Relaxed surfaces of AgK7V8Te8O48 (P-3)

Miller indices refer to the conventional cell with roughly a = 10.2 Å, c = 11.8 Å. A slab's termination, or an adsorbate's site, needn't be the most stable one. Unless it was free, the lattice is the bulk crystal's, which may come from another functional.

A (0001) slab (1 Ag, 7 K, 48 O, 8 Te and 8 V atoms), relaxed in r2SCAN with the first 28 atoms held:
72
Lattice="10.2176 0 0 -5.1088 8.8487 0 0 0 27.2147" pbc="T T F"
O 3.113 0.04 11.843
O 6.116 1.729 11.798
O 3.548 2.688 11.798
O 8.626 2.676 11.843
O 0.526 4.449 11.806
O 5.662 4.432 11.798
O 3.587 6.132 11.843
O -1.519 6.168 11.806
O 0.992 7.08 11.806
O 8.257 0.017 11.863
O 0.995 1.689 11.863
O 6.074 7.143 11.863
Ag 0 0 13.607
K 5.109 0 13.607
K -2.554 4.424 13.607
K 2.554 4.424 13.607
O -0.965 1.706 15.351
O 4.116 1.769 15.409
O 1.522 2.716 15.372
O 6.627 2.68 15.409
O -0.554 4.417 15.417
O 4.583 4.399 15.409
O -3.518 6.172 15.372
O 1.561 6.161 15.417
O -1.007 7.12 15.417
O 4.114 7.16 15.351
O -3.149 8.832 15.351
O 1.995 8.809 15.372
K 2.568 4.392 8.114
K -2.57 4.476 8.112
O 4.029 1.743 9.628
O -0.521 4.439 9.646
O 4.605 4.467 9.643
O -0.977 7.063 9.647
O 7.115 0.041 9.711
O 2.006 0.061 9.692
O 9.148 1.74 9.674
O 1.559 2.678 9.713
O 6.698 2.675 9.651
O 1.546 6.137 9.672
O 6.638 6.16 9.724
O 4.146 7.049 9.69
Te 5.103 2.934 10.682
V 0 5.91 10.741
Te -2.546 7.404 10.732
Te 2.58 7.38 10.734
V 2.55 1.473 10.78
V 7.661 1.454 10.77
Te -0.023 2.927 10.769
V 5.119 5.913 10.885
V -2.547 7.375 16.33
V 2.564 7.356 16.336
Te 2.547 1.495 16.439
Te 7.672 1.473 16.437
V -0.011 2.961 16.447
Te 5.112 5.895 16.474
V 5.109 2.96 16.614
Te -0.007 5.883 16.57
O 0.98 1.749 17.521
O -1.496 2.666 17.525
O 3.544 6.231 17.515
O -4.07 7.126 17.505
O 1.047 7.134 17.549
O -2.057 8.833 17.511
O 3.068 8.818 17.522
O 6.092 1.717 17.559
O 3.598 2.684 17.584
O 0.56 4.354 17.564
O 5.682 4.388 17.56
O -1.589 6.238 17.574
K -0.066 8.794 19.102
K 5.088 8.825 19.068

A (01-11) slab (2 Ag, 14 K, 96 O, 16 Te and 16 V atoms), relaxed in r2SCAN with the first 56 atoms held:
144
Lattice="10.2176 0 0 -5.1088 14.6332 0 0 0 28.5084" pbc="T T F"
Te 0 1.212 11.94
Te 5.097 1.292 11.89
V -2.55 8.433 12
V 2.561 8.445 12.015
O 1.007 2.864 12.218
O 6.103 2.94 12.21
O -1.602 10.107 12.231
O 3.533 10.064 12.27
K 0 5.351 12.501
Ag 5.109 5.351 12.501
K -2.554 12.667 12.501
K 2.554 12.667 12.501
O 6.684 0.637 12.732
O 1.602 0.594 12.771
O -1.007 7.837 12.784
O 4.114 7.761 12.792
V 2.55 2.268 13.002
V 7.657 2.257 12.987
Te 5.12 9.409 13.112
Te 0 9.49 13.062
O 4.065 1.201 13.499
O 9.166 1.172 13.532
O 8.222 3.921 13.536
O 3.149 3.951 13.542
O 1.561 8.417 13.548
O 6.7 8.374 13.566
O 0.551 11.208 13.681
O 5.673 11.189 13.66
O 2.012 2.231 14.831
O 7.115 2.21 14.828
O 6.074 4.993 14.914
O -0.554 9.472 14.937
O 0.992 4.986 14.999
O 4.583 9.476 14.955
O -1.521 12.171 15.046
O 3.575 12.204 14.998
Te 2.568 3.966 15.411
Te 7.661 3.953 15.395
V 5.109 11.25 15.429
V -0.011 11.115 15.533
O -1.519 5.537 15.725
O 3.587 5.588 15.731
O 0.963 12.75 15.783
O -4.139 12.796 15.777
K 0 0.709 16.025
K 5.109 0.709 16.025
K -2.554 8.026 16.025
K 2.554 8.026 16.025
O -0.97 3.257 16.273
O 4.146 3.303 16.267
O -3.59 10.516 16.324
O 1.522 10.464 16.318
V 5.12 4.937 16.517
V 0 4.802 16.621
Te 2.541 12.087 16.638
Te -2.552 12.099 16.655
O -2.768 11.646 7.466
O 2.307 11.659 7.479
O -0.255 4.351 7.758
O 4.767 4.26 7.89
O -1.432 6.772 8.038
O -4.054 14.142 8.016
O 1.062 14.172 8.01
O 3.681 6.705 8.083
O 3.595 0.034 8.529
O 8.715 0.028 8.552
Te -2.533 13.02 8.584
Te 2.562 13.032 8.594
V -0.034 5.635 8.7
O 1.005 7.322 8.682
O 6.079 7.287 8.686
K 2.612 2.692 8.793
K 7.808 2.696 8.802
V 5.058 5.565 8.783
K 0.045 9.859 8.877
K 5.176 9.853 8.92
O 6.733 5.048 9.348
O 1.604 5.079 9.393
O -0.915 12.491 9.427
O 4.174 12.471 9.437
V 0.019 14.204 9.464
V 5.135 14.16 9.481
Te 2.562 6.746 9.595
Te 7.658 6.739 9.557
O 0.566 1.176 10.037
O 5.676 1.234 9.999
O -3.621 13.001 10.115
O 1.48 13.052 10.126
O -1.051 5.592 10.172
O -2.014 8.481 10.155
O 3.114 8.494 10.164
O 4.092 5.612 10.294
O 4.546 14.132 11.327
O -0.579 14.203 11.29
O 3.52 2.313 11.406
O 8.658 2.265 11.427
O 1.979 6.815 11.464
O 7.074 6.785 11.451
O 1.048 9.543 11.47
O 6.148 9.512 11.503
O 6.632 3.864 17.002
O 1.54 3.836 17.052
O 0.517 6.539 17.138
O 5.677 6.539 17.136
O -0.974 11.042 17.135
O 4.109 11.068 17.07
O 3.111 13.793 17.247
O -1.966 13.797 17.258
O 1.065 0.301 18.427
O 6.169 0.306 18.42
O -0.576 4.812 18.394
O 4.545 4.816 18.368
O 3.599 7.699 18.43
O -1.523 7.771 18.474
O -3.148 12.142 18.535
O 1.938 12.109 18.525
Ag 0.346 10.348 18.931
Te 5.104 6.523 19.03
Te -0.033 6.587 19.002
O 8.571 0.849 19.118
O 3.463 0.857 19.126
V -2.576 13.768 19.114
V 2.521 13.788 19.087
O 6.041 8.185 19.301
O 0.949 8.257 19.3
K 7.599 3.426 19.678
K 2.532 3.472 19.698
K 4.972 10.577 19.718
O 6.66 5.916 19.912
O 1.537 5.981 19.865
V 2.62 7.637 19.922
Te -0.02 0.31 19.951
Te 5.086 0.316 19.952
V -2.539 7.62 19.982
O -1.047 13.306 20.01
O 4.057 13.301 19.993
O -1.122 6.464 20.54
O 3.973 6.451 20.546
O 1.497 13.825 20.534
O -3.621 13.819 20.553
O 2.895 8.901 20.866
O 5.353 1.703 21.049
O -2.374 8.787 21.045
O 0.213 1.692 21.06

A (10-11) slab (2 Ag, 14 K, 96 O, 16 Te and 16 V atoms), relaxed in r2SCAN with the first 60 atoms held:
144
Lattice="10.2176 0 0 5.1088 14.6332 0 0 0 28.3888" pbc="T T F"
O 1.602 2.393 11.431
O 6.684 2.443 11.463
V 7.67 10.582 11.743
V 12.777 10.594 11.727
Te 10.218 3.36 11.803
Te 5.097 3.43 11.867
O 6.67 9.098 12.128
O 11.809 9.069 12.091
O 9.166 1.816 12.192
O 4.065 1.855 12.211
K 2.554 6.607 12.417
K 7.663 6.607 12.417
K 5.109 13.924 12.417
K 10.218 13.924 12.417
O 6.16 11.398 12.641
O 11.261 11.359 12.622
O 3.518 4.145 12.742
O 8.657 4.116 12.706
Te 10.229 9.785 12.966
Te 5.109 9.854 13.03
V 2.55 2.621 13.106
V 7.657 2.632 13.091
O 8.642 10.771 13.371
O 13.724 10.821 13.402
O 7.115 0.847 13.54
O 11.225 3.536 13.469
O 6.103 3.564 13.541
O 4.555 8.043 13.517
O 9.691 8.027 13.526
O 2.012 0.85 13.561
O 8.222 2.551 14.842
O 6.631 6.979 14.844
O 10.782 9.735 14.828
O 3.149 2.553 14.872
O 11.736 6.987 14.895
O 5.66 9.72 14.852
O 14.356 14.369 14.937
O 9.255 14.387 14.979
V 5.098 7.911 15.26
Te 2.568 0.756 15.388
Te 7.661 0.769 15.372
V 10.218 8.047 15.362
O 4.143 6.352 15.636
O 9.225 6.436 15.621
O 6.643 13.778 15.715
O 11.739 13.833 15.734
Ag 5.109 3.932 15.94
K 10.218 3.932 15.94
K 7.663 11.248 15.94
K 12.772 11.248 15.94
O 3.587 8.664 16.146
O 6.074 1.511 16.245
O 8.683 8.719 16.165
O 0.992 1.427 16.26
Te 2.556 7.095 16.509
Te 7.649 7.107 16.493
V 5.109 14.449 16.519
V 10.229 14.585 16.621
O 6.072 8.11 16.901
O 11.187 8.128 16.944
O 7.722 7.488 7.241
O 2.859 7.675 7.408
O 0.393 0.137 7.574
O 5.467 0.179 7.578
O 9.156 5.095 7.94
O 6.586 12.312 7.884
O 11.697 12.375 7.865
O 4.039 5.156 7.965
O 6.598 4.574 8.515
O 11.722 4.676 8.485
Te 7.623 6.209 8.479
Te 2.53 6.32 8.526
K 5.151 9.323 8.465
O 4.148 11.818 8.506
V 5.21 13.511 8.519
V 10.316 13.525 8.495
O 9.292 11.745 8.559
K 2.4 1.854 8.85
K 7.484 1.862 8.88
Ag 10.248 9.649 9.15
O 8.646 14.038 9.093
O 13.778 14.092 9.145
O 11.112 6.875 9.33
V 5.061 5.12 9.418
V 10.188 5.137 9.403
O 6.033 6.781 9.369
Te 7.709 12.374 9.397
Te 12.815 12.432 9.387
O 9.645 3.436 9.927
O 4.525 3.461 9.976
O 8.724 6.286 10.007
O 7.118 10.606 9.978
O 12.212 10.642 9.951
O 6.203 13.557 9.999
O 11.295 13.6 9.984
O 3.601 6.286 10.064
O 10.769 5.107 11.225
O 13.33 12.335 11.241
O 5.646 5.149 11.277
O 9.22 9.612 11.309
O 8.247 12.314 11.252
O 4.103 9.671 11.362
O 3.58 0.89 17.043
O 8.693 0.882 16.99
O 1.964 5.384 17.098
O 7.071 5.373 17.068
O 4.525 12.784 17.052
O 9.656 12.817 17.055
O 4.071 4.252 18.131
O 9.159 4.251 18.285
O 6.574 11.543 18.307
O 11.693 11.51 18.302
O 3.119 7.041 18.4
O 8.213 7.048 18.379
O 5.622 14.47 18.361
O 10.77 14.481 18.381
O 6.784 3.651 18.904
V 2.568 5.368 18.91
V 7.682 5.378 18.911
Te 5.071 12.709 18.93
Te 10.182 12.682 18.903
O 1.619 3.701 18.958
O 4.125 11.025 19.137
O 9.217 11.013 19.111
K 5.277 8.641 19.479
K 7.738 1.141 19.646
K 10.358 8.64 19.552
K 2.545 1.123 19.698
Te 5.13 4.151 19.68
Te 10.23 4.264 19.824
O 6.137 5.805 19.817
V 7.581 11.572 19.783
V 12.69 11.552 19.783
O 8.63 13.264 19.814
O 13.72 13.262 19.826
O 11.271 5.89 19.866
O 3.628 5.246 20.33
O 8.703 5.371 20.389
O 6.199 12.733 20.446
O 11.294 12.701 20.43
O 4.862 2.734 20.74
O 7.325 10.287 20.711
O 12.437 10.267 20.713
O 10.015 2.892 20.95
